Relaxed structures from a DFT study of N2O adsorbed on Ru(0001), with a quarter layer of O in hcp hollows (2×2)

They can include metastable forms and reference structures, such as a clean host or a free molecule. Learned potentials proposed many of the starting structures, and made any amorphous part.

A slab (N2O5Ru64), relaxed in r2SCAN+rVV10 with the first 32 atoms held:
71
Lattice="10.788 0 0 -5.394 9.3427 0 0 0 24" pbc="T T F"
Ru 0 1.557 5
Ru 2.697 1.557 5
Ru 5.394 1.557 5
Ru 8.091 1.557 5
Ru -1.349 3.893 5
Ru 1.349 3.893 5
Ru 4.045 3.893 5
Ru 6.743 3.893 5
Ru -2.697 6.229 5
Ru 0 6.229 5
Ru 2.697 6.229 5
Ru 5.394 6.229 5
Ru -4.045 8.564 5
Ru -1.349 8.564 5
Ru 1.349 8.564 5
Ru 4.045 8.564 5
Ru 1.349 0.779 7.126
Ru 4.045 0.779 7.126
Ru 6.743 0.779 7.126
Ru 9.44 0.779 7.126
Ru 0 3.114 7.126
Ru 2.697 3.114 7.126
Ru 5.394 3.114 7.126
Ru 8.091 3.114 7.126
Ru -1.349 5.45 7.126
Ru 1.349 5.45 7.126
Ru 4.045 5.45 7.126
Ru 6.743 5.45 7.126
Ru -2.697 7.786 7.126
Ru 0 7.786 7.126
Ru 2.697 7.786 7.126
Ru 5.394 7.786 7.126
Ru 0.007 1.552 9.214
Ru 5.401 1.553 9.214
Ru -2.691 6.225 9.214
Ru 2.705 6.226 9.214
Ru 2.702 1.528 9.274
Ru 8.097 1.528 9.274
Ru -1.32 3.904 9.271
Ru 1.324 3.907 9.268
Ru 4.073 3.903 9.274
Ru 6.718 3.908 9.27
Ru 0.005 6.199 9.271
Ru 5.399 6.199 9.269
Ru -4.017 8.575 9.269
Ru -1.373 8.578 9.271
Ru 1.377 8.574 9.274
Ru 4.02 8.579 9.266
Ru 2.696 3.115 11.266
Ru 8.091 3.115 11.266
Ru -0.001 7.785 11.266
Ru 5.394 7.786 11.327
Ru 1.44 0.742 11.357
Ru 3.971 0.736 11.362
Ru 6.826 0.731 11.362
Ru 9.358 0.746 11.354
Ru 0 3.203 11.362
Ru 5.394 3.2 11.362
Ru -1.263 5.401 11.363
Ru 1.271 5.406 11.362
Ru 4.124 5.389 11.357
Ru 6.673 5.394 11.354
Ru -2.683 7.874 11.354
Ru 2.684 7.873 11.354
O 0.007 1.552 12.492
O 5.401 1.553 12.495
O -2.692 6.226 12.491
O 2.704 6.225 12.492
N 5.393 7.782 13.372
N 5.39 7.781 14.501
O 5.387 7.779 15.679

A slab (N2O5Ru64), relaxed in r2SCAN+rVV10 with the first 32 atoms held:
71
Lattice="10.788 0 0 -5.394 9.3427 0 0 0 24" pbc="T T F"
Ru 0 1.557 5
Ru 2.697 1.557 5
Ru 5.394 1.557 5
Ru 8.091 1.557 5
Ru -1.349 3.893 5
Ru 1.349 3.893 5
Ru 4.045 3.893 5
Ru 6.743 3.893 5
Ru -2.697 6.229 5
Ru 0 6.229 5
Ru 2.697 6.229 5
Ru 5.394 6.229 5
Ru -4.045 8.564 5
Ru -1.349 8.564 5
Ru 1.349 8.564 5
Ru 4.045 8.564 5
Ru 1.349 0.779 7.126
Ru 4.045 0.779 7.126
Ru 6.743 0.779 7.126
Ru 9.44 0.779 7.126
Ru 0 3.114 7.126
Ru 2.697 3.114 7.126
Ru 5.394 3.114 7.126
Ru 8.091 3.114 7.126
Ru -1.349 5.45 7.126
Ru 1.349 5.45 7.126
Ru 4.045 5.45 7.126
Ru 6.743 5.45 7.126
Ru -2.697 7.786 7.126
Ru 0 7.786 7.126
Ru 2.697 7.786 7.126
Ru 5.394 7.786 7.126
Ru -0.003 1.562 9.214
Ru 5.407 1.563 9.214
Ru -2.693 6.212 9.215
Ru 2.704 6.221 9.207
Ru 2.704 1.535 9.252
Ru 8.098 1.523 9.27
Ru -1.316 3.904 9.273
Ru 1.322 3.906 9.264
Ru 4.076 3.901 9.267
Ru 6.715 3.908 9.272
Ru 0.006 6.198 9.273
Ru 5.401 6.199 9.274
Ru -4.024 8.569 9.263
Ru -1.367 8.575 9.26
Ru 1.377 8.576 9.269
Ru 4.021 8.579 9.268
Ru 2.697 3.134 11.35
Ru 8.091 3.115 11.266
Ru 0.019 7.776 11.266
Ru 5.372 7.776 11.268
Ru 1.435 0.715 11.377
Ru 3.963 0.717 11.378
Ru 6.818 0.731 11.359
Ru 9.369 0.735 11.359
Ru -0.01 3.197 11.354
Ru 5.405 3.198 11.355
Ru -1.27 5.41 11.36
Ru 1.264 5.414 11.353
Ru 4.14 5.41 11.354
Ru 6.672 5.413 11.361
Ru -2.696 7.884 11.385
Ru 2.697 7.882 11.358
O -0.039 1.579 12.502
O 5.441 1.577 12.5
O -2.69 6.18 12.507
O 2.704 6.231 12.482
O 2.7 0.003 12.799
N 2.699 3.083 13.341
N 2.7 3.027 14.446

A slab (N2O5Ru64), relaxed in rev-vdW-DF2 with the first 32 atoms held:
71
Lattice="10.8452 0 0 -5.4226 9.3922 0 0 0 24.1272" pbc="T T F"
Ru 0 1.565 5.027
Ru 2.711 1.565 5.027
Ru 5.423 1.565 5.027
Ru 8.134 1.565 5.027
Ru -1.356 3.914 5.027
Ru 1.356 3.914 5.027
Ru 4.066 3.914 5.027
Ru 6.779 3.914 5.027
Ru -2.711 6.262 5.027
Ru 0 6.262 5.027
Ru 2.711 6.262 5.027
Ru 5.423 6.262 5.027
Ru -4.066 8.609 5.027
Ru -1.356 8.609 5.027
Ru 1.356 8.609 5.027
Ru 4.066 8.609 5.027
Ru 1.356 0.783 7.164
Ru 4.066 0.783 7.164
Ru 6.779 0.783 7.164
Ru 9.49 0.783 7.164
Ru 0 3.131 7.164
Ru 2.711 3.131 7.164
Ru 5.423 3.131 7.164
Ru 8.134 3.131 7.164
Ru -1.356 5.479 7.164
Ru 1.356 5.479 7.164
Ru 4.066 5.479 7.164
Ru 6.779 5.479 7.164
Ru -2.711 7.827 7.164
Ru 0 7.827 7.164
Ru 2.711 7.827 7.164
Ru 5.423 7.827 7.164
Ru 2.715 1.538 9.316
Ru 8.138 1.538 9.317
Ru 0.008 1.563 9.265
Ru 5.428 1.562 9.264
Ru -1.329 3.923 9.32
Ru 1.332 3.927 9.313
Ru 4.093 3.924 9.316
Ru 6.755 3.926 9.317
Ru 0.005 6.234 9.32
Ru 5.426 6.235 9.32
Ru -2.705 6.258 9.265
Ru 2.718 6.256 9.264
Ru -4.042 8.62 9.321
Ru -1.378 8.624 9.317
Ru 1.382 8.62 9.317
Ru 4.044 8.623 9.315
Ru 8.133 3.13 11.327
Ru 0 7.828 11.327
Ru 5.422 7.827 11.327
Ru 1.431 0.722 11.416
Ru 4 0.728 11.413
Ru 6.862 0.735 11.422
Ru 9.414 0.741 11.421
Ru 2.711 3.131 11.393
Ru -0.014 3.215 11.413
Ru 5.437 3.217 11.413
Ru -1.274 5.432 11.421
Ru 1.275 5.449 11.413
Ru 4.157 5.444 11.415
Ru 6.706 5.438 11.421
Ru -2.712 7.91 11.421
Ru 2.71 7.914 11.421
O 0.007 1.561 12.558
O 5.429 1.562 12.557
O -2.704 6.258 12.561
O 2.718 6.258 12.558
N 2.715 3.129 13.427
N 2.717 3.126 14.566
O 2.721 3.122 15.755

A slab (N2O5Ru64), relaxed in vdW-DF2 with the first 32 atoms held:
71
Lattice="11.1785 0 0 -5.5893 9.6809 0 0 0 24.8688" pbc="T T F"
Ru 0 1.613 5.181
Ru 2.795 1.613 5.181
Ru 5.589 1.613 5.181
Ru 8.384 1.613 5.181
Ru -1.398 4.034 5.181
Ru 1.398 4.034 5.181
Ru 4.191 4.034 5.181
Ru 6.987 4.034 5.181
Ru -2.795 6.455 5.181
Ru 0 6.455 5.181
Ru 2.795 6.455 5.181
Ru 5.589 6.455 5.181
Ru -4.191 8.874 5.181
Ru -1.398 8.874 5.181
Ru 1.398 8.874 5.181
Ru 4.191 8.874 5.181
Ru 1.398 0.807 7.384
Ru 4.191 0.807 7.384
Ru 6.987 0.807 7.384
Ru 9.782 0.807 7.384
Ru 0 3.227 7.384
Ru 2.795 3.227 7.384
Ru 5.589 3.227 7.384
Ru 8.384 3.227 7.384
Ru -1.398 5.647 7.384
Ru 1.398 5.647 7.384
Ru 4.191 5.647 7.384
Ru 6.987 5.647 7.384
Ru -2.795 8.068 7.384
Ru 0 8.068 7.384
Ru 2.795 8.068 7.384
Ru 5.589 8.068 7.384
Ru 0.007 1.611 9.541
Ru 5.594 1.611 9.541
Ru 2.801 6.449 9.541
Ru -2.789 6.451 9.541
Ru 2.798 1.583 9.611
Ru 8.388 1.58 9.607
Ru -1.366 4.046 9.609
Ru 1.371 4.049 9.606
Ru 4.22 4.046 9.61
Ru 6.958 4.049 9.605
Ru 0.005 6.421 9.609
Ru 5.593 6.421 9.61
Ru -4.162 8.888 9.61
Ru -1.425 8.892 9.605
Ru 1.429 8.887 9.607
Ru 4.164 8.891 9.603
Ru 2.794 3.228 11.742
Ru 8.383 3.226 11.667
Ru 0 8.069 11.667
Ru 5.588 8.068 11.667
Ru 1.487 0.735 11.77
Ru 4.112 0.741 11.767
Ru 7.085 0.75 11.778
Ru 9.691 0.756 11.777
Ru -0.016 3.329 11.768
Ru 5.607 3.33 11.767
Ru -1.303 5.593 11.776
Ru 1.301 5.611 11.768
Ru 4.299 5.605 11.77
Ru 6.902 5.599 11.775
Ru -2.795 8.165 11.775
Ru 2.794 8.171 11.777
O 0.008 1.609 12.899
O 5.595 1.611 12.898
O -2.787 6.45 12.905
O 2.803 6.449 12.899
N 2.809 3.219 13.885
N 2.837 3.205 15.024
O 2.866 3.189 16.223

A slab (N2O5Ru64), relaxed in rev-vdW-DF2 with the first 32 atoms held:
71
Lattice="10.8452 0 0 -5.4226 9.3922 0 0 0 24.1272" pbc="T T F"
Ru 0 1.565 5.027
Ru 2.711 1.565 5.027
Ru 5.423 1.565 5.027
Ru 8.134 1.565 5.027
Ru -1.356 3.914 5.027
Ru 1.356 3.914 5.027
Ru 4.066 3.914 5.027
Ru 6.779 3.914 5.027
Ru -2.711 6.262 5.027
Ru 0 6.262 5.027
Ru 2.711 6.262 5.027
Ru 5.423 6.262 5.027
Ru -4.066 8.609 5.027
Ru -1.356 8.609 5.027
Ru 1.356 8.609 5.027
Ru 4.066 8.609 5.027
Ru 1.356 0.783 7.164
Ru 4.066 0.783 7.164
Ru 6.779 0.783 7.164
Ru 9.49 0.783 7.164
Ru 0 3.131 7.164
Ru 2.711 3.131 7.164
Ru 5.423 3.131 7.164
Ru 8.134 3.131 7.164
Ru -1.356 5.479 7.164
Ru 1.356 5.479 7.164
Ru 4.066 5.479 7.164
Ru 6.779 5.479 7.164
Ru -2.711 7.827 7.164
Ru 0 7.827 7.164
Ru 2.711 7.827 7.164
Ru 5.423 7.827 7.164
Ru 2.723 1.538 9.322
Ru 8.15 1.546 9.314
Ru 0.007 1.558 9.263
Ru 5.415 1.563 9.28
Ru -1.331 3.912 9.309
Ru 1.337 3.925 9.315
Ru 4.09 3.928 9.314
Ru 6.759 3.927 9.314
Ru 0.008 6.241 9.321
Ru 5.422 6.233 9.307
Ru -2.717 6.269 9.275
Ru 2.717 6.262 9.264
Ru -4.037 8.615 9.317
Ru -1.378 8.621 9.284
Ru 1.378 8.614 9.326
Ru 4.046 8.622 9.31
Ru 2.727 3.113 11.327
Ru 8.137 3.132 11.322
Ru 9.416 0.745 11.413
Ru 1.406 0.768 11.399
Ru 6.88 0.762 11.415
Ru 0.013 3.219 11.421
Ru 5.425 3.223 11.414
Ru -1.281 5.403 11.413
Ru 1.278 5.445 11.415
Ru 4.136 5.423 11.414
Ru 6.708 5.424 11.405
Ru 0.02 7.819 11.395
Ru 5.438 7.825 11.411
Ru 2.692 7.91 11.412
Ru 4.014 0.79 11.475
Ru -2.715 7.874 11.455
O -0.003 1.572 12.564
O 5.509 1.632 12.584
O -2.721 6.162 12.573
O 2.712 6.256 12.556
O -1.268 8.568 12.684
N 5.422 7.827 13.404
N 5.419 7.829 14.52

A slab (N2O5Ru64), relaxed in vdW-DF2 with the first 32 atoms held:
71
Lattice="11.1785 0 0 -5.5893 9.6809 0 0 0 24.8688" pbc="T T F"
Ru 0 1.613 5.181
Ru 2.795 1.613 5.181
Ru 5.589 1.613 5.181
Ru 8.384 1.613 5.181
Ru -1.398 4.034 5.181
Ru 1.398 4.034 5.181
Ru 4.191 4.034 5.181
Ru 6.987 4.034 5.181
Ru -2.795 6.455 5.181
Ru 0 6.455 5.181
Ru 2.795 6.455 5.181
Ru 5.589 6.455 5.181
Ru -4.191 8.874 5.181
Ru -1.398 8.874 5.181
Ru 1.398 8.874 5.181
Ru 4.191 8.874 5.181
Ru 1.398 0.807 7.384
Ru 4.191 0.807 7.384
Ru 6.987 0.807 7.384
Ru 9.782 0.807 7.384
Ru 0 3.227 7.384
Ru 2.795 3.227 7.384
Ru 5.589 3.227 7.384
Ru 8.384 3.227 7.384
Ru -1.398 5.647 7.384
Ru 1.398 5.647 7.384
Ru 4.191 5.647 7.384
Ru 6.987 5.647 7.384
Ru -2.795 8.068 7.384
Ru 0 8.068 7.384
Ru 2.795 8.068 7.384
Ru 5.589 8.068 7.384
Ru 0.008 1.606 9.538
Ru 2.8 6.455 9.54
Ru 2.809 1.58 9.609
Ru 5.579 1.61 9.558
Ru 8.402 1.589 9.601
Ru -1.366 4.032 9.597
Ru 1.375 4.048 9.603
Ru 4.22 4.051 9.602
Ru 6.964 4.05 9.599
Ru 0.01 6.429 9.613
Ru 5.59 6.423 9.601
Ru -2.802 6.465 9.554
Ru -4.159 8.878 9.61
Ru -1.423 8.887 9.565
Ru 1.424 8.88 9.617
Ru 4.17 8.886 9.602
Ru 2.814 3.204 11.666
Ru 8.389 3.227 11.658
Ru 1.464 0.785 11.75
Ru 4.125 0.823 11.835
Ru 7.106 0.783 11.77
Ru 9.695 0.76 11.765
Ru 0.018 3.33 11.775
Ru 5.594 3.336 11.766
Ru -1.31 5.556 11.769
Ru 1.305 5.606 11.772
Ru 4.274 5.582 11.768
Ru 6.902 5.578 11.757
Ru 0.037 8.05 11.751
Ru -2.806 8.124 11.81
Ru 5.612 8.065 11.762
Ru 2.774 8.168 11.767
O -0.002 1.618 12.902
O 5.688 1.69 12.929
O -2.807 6.342 12.914
O 2.796 6.449 12.897
O -1.288 8.822 13.032
N 5.591 8.064 13.85
N 5.585 8.063 14.964
